Relaxed structures from a DFT study of Co at the coincidence interface of Mo(110) with Ti-terminated TiN(111)

They can include metastable forms and reference structures, such as a clean host or a free molecule. Learned potentials proposed many of the starting structures, and made any amorphous part.

A slab (CoMo84N39Ti52, net moment 8.4 μB), relaxed in r2SCAN with the first 40 atoms held:
176
Lattice="7.2762 2.5725 0 -1.819 12.8626 0 0 0 33.65" pbc="T T F"
N 1.835 0.884 12.577
N 0.319 3.456 12.578
N 3.259 3.461 12.578
N 6.189 3.461 12.577
N 1.681 6.017 12.583
N 4.643 6.024 12.578
N 0.082 8.575 12.595
N 3.031 8.578 12.595
N 5.992 8.583 12.59
N -1.424 11.161 12.583
N 1.496 11.155 12.588
N 4.421 11.15 12.592
N 2.935 13.741 12.579
Ti 1.846 2.611 13.77
Ti 4.768 2.605 13.777
Ti 0.226 5.182 13.75
Ti 3.209 5.189 13.752
Ti 6.176 5.189 13.76
Ti 1.546 7.737 13.759
Ti 4.521 7.745 13.751
Ti -0.001 10.304 13.781
Ti 2.92 10.304 13.777
Ti 5.861 10.306 13.769
Ti -1.424 12.889 13.78
Ti 1.472 12.885 13.781
Ti 4.369 12.88 13.781
Mo 1.382 1.33 16.116
Mo 5.931 3.897 16.137
Mo -0.294 6.532 16.12
Mo 2.426 6.517 16.117
Mo 5.132 6.501 16.129
Mo -1.203 9.114 16.118
Mo 1.534 9.121 16.127
Mo 4.26 9.118 16.127
Mo 0.562 11.66 16.099
Mo 3.323 11.675 16.106
Mo 2.311 14.204 16.103
Mo 5.072 14.217 16.098
Mo 0.544 3.909 16.151
Mo 3.229 3.897 16.155
Co 1.58 11.2 4.7
Ti 1.796 2.6 6.5
Ti 4.728 2.599 6.497
Ti 0.257 5.175 6.492
Ti 3.19 5.181 6.496
Ti 6.132 5.179 6.489
Ti 1.648 7.765 6.487
Ti 4.583 7.75 6.497
Ti 0.132 10.342 6.505
Ti 3.011 10.34 6.51
Ti 5.977 10.327 6.501
Ti -1.41 12.883 6.487
Ti 1.509 12.862 6.51
Ti 4.433 12.882 6.488
N 0.341 1.741 7.627
N 3.278 1.756 7.639
N 1.743 4.317 7.631
N 4.68 4.317 7.628
N 0.196 6.89 7.626
N 3.133 6.891 7.63
N 6.077 6.891 7.629
N 4.54 9.454 7.637
N 5.916 12.028 7.634
N 4.397 14.603 7.625
N 1.589 9.458 7.655
N 0.054 12.032 7.658
N 2.994 12.032 7.661
Ti 0.29 3.457 8.846
Ti 6.166 3.457 8.845
Ti 1.682 6.033 8.848
Ti 4.626 6.032 8.847
Ti 6.019 8.599 8.849
Ti 1.826 0.892 8.858
Ti 3.229 3.462 8.85
Ti 0.128 8.595 8.855
Ti 3.083 8.596 8.859
Ti -1.41 11.164 8.855
Ti 1.533 11.169 8.886
Ti 4.478 11.162 8.859
Ti 2.938 13.754 8.856
N 1.788 2.603 10.114
N 4.724 2.604 10.115
N 0.243 5.167 10.112
N 3.186 5.172 10.112
N 6.128 5.17 10.109
N 1.624 7.739 10.116
N 4.574 7.737 10.115
N 0.075 10.308 10.127
N 3.018 10.306 10.13
N 5.958 10.306 10.122
N -1.441 12.888 10.114
N 1.49 12.892 10.125
N 4.418 12.884 10.121
Ti 0.353 1.742 11.384
Ti 3.289 1.741 11.386
Ti 1.744 4.31 11.378
Ti 4.69 4.313 11.382
Ti 0.169 6.868 11.375
Ti 3.117 6.873 11.373
Ti 6.071 6.878 11.375
Ti 1.562 9.438 11.381
Ti 4.499 9.439 11.379
Ti 0.049 12.024 11.384
Ti 2.977 12.02 11.382
Ti 5.906 12.017 11.379
Ti 4.4 14.601 11.382
Mo 2.362 2.641 18.341
Mo 5.093 2.641 18.331
Mo 0.579 7.797 18.343
Mo -0.346 10.374 18.319
Mo 2.39 10.373 18.323
Mo 5.124 10.371 18.331
Mo -1.272 12.935 18.322
Mo 1.461 12.94 18.317
Mo 4.195 12.944 18.316
Mo -0.368 2.645 18.351
Mo 1.465 5.224 18.371
Mo 4.184 5.221 18.363
Mo 3.304 7.796 18.357
Mo 6.023 7.797 18.369
Mo 1.462 1.359 20.56
Mo 0.561 3.932 20.572
Mo 3.287 3.93 20.57
Mo 6.012 3.93 20.565
Mo -0.352 6.513 20.569
Mo 2.378 6.511 20.572
Mo 5.108 6.507 20.573
Mo -1.256 9.084 20.556
Mo 1.471 9.085 20.561
Mo 4.197 9.086 20.565
Mo 0.561 11.653 20.552
Mo 3.291 11.654 20.553
Mo 2.373 14.223 20.556
Mo 5.105 14.224 20.553
Mo -0.35 2.649 22.802
Mo 2.379 2.649 22.799
Mo 5.108 2.648 22.796
Mo 1.469 5.223 22.801
Mo 4.198 5.223 22.802
Mo 0.559 7.796 22.798
Mo 3.288 7.796 22.799
Mo 6.017 7.796 22.8
Mo -0.351 10.367 22.791
Mo 2.378 10.368 22.793
Mo 5.107 10.369 22.796
Mo -1.259 12.938 22.794
Mo 1.469 12.938 22.792
Mo 4.197 12.939 22.791
Mo 1.47 1.361 25.035
Mo 0.56 3.934 25.041
Mo 3.29 3.934 25.039
Mo 6.018 3.934 25.037
Mo -0.352 6.51 25.04
Mo 2.377 6.509 25.041
Mo 5.107 6.508 25.041
Mo -1.261 9.083 25.035
Mo 1.467 9.084 25.036
Mo 4.195 9.083 25.038
Mo 0.559 11.654 25.032
Mo 3.287 11.655 25.033
Mo 2.379 14.225 25.034
Mo 5.107 14.226 25.033
Mo -0.346 2.65 27.163
Mo 2.382 2.649 27.163
Mo 5.11 2.649 27.162
Mo 1.47 5.223 27.163
Mo 4.2 5.223 27.163
Mo 0.556 7.796 27.162
Mo 3.286 7.796 27.162
Mo 6.016 7.796 27.163
Mo -0.353 10.368 27.161
Mo 2.375 10.368 27.161
Mo 5.103 10.369 27.162
Mo -1.258 12.939 27.161
Mo 1.469 12.939 27.161
Mo 4.196 12.94 27.161
